Relaxed structures from a DFT study of the gas-phase ligand exchange Pt(MeCp)(CH3)3 + Al(CH3)3 → Pt(CH3)4 + Al(MeCp)(CH3)2

They can include metastable forms and fragments. Learned potentials proposed many of the starting structures.

A free molecule (4 C, 12 H and 1 Pt atoms, singlet), relaxed in ωB97X-D3(BJ):
17
pbc="F F F"
Pt 0.485 -0.361 0.16
C 0.177 0.764 -1.451
H 1.088 0.624 -2.06
H 0.075 1.82 -1.171
H -0.701 0.409 -2.008
C -1.224 0.015 1.106
H -1.305 1.083 1.346
H -2.079 -0.33 0.51
H -1.154 -0.575 2.038
C 1.457 1.218 1.153
H 1.63 0.976 2.22
H 0.899 2.172 1.131
H 2.451 1.421 0.71
C -0.336 -2.051 -0.783
H -0.489 -2.879 -0.064
H -1.313 -1.865 -1.265
H 0.338 -2.439 -1.572

The reactants' complex (1 Al, 12 C, 25 H and 1 Pt atoms, singlet), relaxed in ωB97X-D3(BJ):
39
pbc="F F F"
Pt -0.245 0.838 -0.247
C -0.408 -0.011 -2.119
H -0.756 -1.05 -2.055
H -1.153 0.566 -2.689
H 0.546 0.007 -2.66
C 1.817 0.74 -0.313
H 2.182 0.585 -1.336
H 2.216 -0.057 0.328
H 2.21 1.698 0.061
C 0.103 2.534 -1.363
H 0.532 3.305 -0.705
H -0.856 2.891 -1.769
H 0.795 2.35 -2.194
C -1.203 3.472 1.664
H -1.908 3.807 2.442
H -1.42 4.038 0.747
H -0.186 3.727 1.995
C -1.339 1.997 1.437
C -0.559 0.972 2.031
H 0.267 1.126 2.725
C -1.049 -0.306 1.582
H -0.729 -1.276 1.95
C -2.141 -0.052 0.698
H -2.722 -0.813 0.179
C -2.313 1.355 0.586
H -3.069 1.866 -0.01
Al 0.757 -2.212 -0.103
C 1.921 -2.396 -1.672
H 1.398 -2.328 -2.638
H 2.778 -1.706 -1.696
H 2.345 -3.418 -1.613
C -0.987 -3.129 -0.225
H -0.759 -4.201 -0.379
H -1.615 -2.828 -1.08
H -1.606 -3.073 0.686
C 1.645 -2.234 1.664
H 2.665 -2.646 1.569
H 1.748 -1.251 2.152
H 1.1 -2.887 2.37

An intermediate (1 Al, 12 C, 25 H and 1 Pt atoms, singlet), relaxed in ωB97X-D3(BJ):
39
pbc="F F F"
Pt 0.506 -0.196 -0.972
C 0.189 -1.415 -2.593
H 0.707 -2.381 -2.489
H -0.892 -1.61 -2.687
H 0.529 -0.947 -3.528
C 2.351 0.22 -1.726
H 3.056 -0.563 -1.414
H 2.69 1.192 -1.338
H 2.325 0.264 -2.823
C -0.206 1.321 -2.175
H 0.628 1.882 -2.624
H -0.814 2.018 -1.582
H -0.83 0.927 -2.991
C -2.936 2.146 0.509
H -3.731 2.146 -0.254
H -2.166 2.863 0.177
H -3.364 2.531 1.446
C -2.364 0.769 0.703
C -1.979 0.191 1.897
H -2.071 0.654 2.883
C -1.342 -1.089 1.638
H -1.356 -1.92 2.352
C -1.48 -1.305 0.198
H -1.315 -2.257 -0.308
C -2.062 -0.161 -0.357
H -2.354 -0.04 -1.4
Al 0.639 -0.549 1.48
C 1.536 -1.949 0.231
H 1.117 -2.651 0.985
H 1.499 -2.523 -0.697
H 2.597 -1.796 0.487
C 1.638 -0.597 3.156
H 1.228 0.115 3.892
H 2.701 -0.34 3.012
H 1.605 -1.598 3.62
C 0.885 1.366 0.713
H 1.948 1.519 0.961
H 0.594 2.143 0.002
H 0.292 1.62 1.616
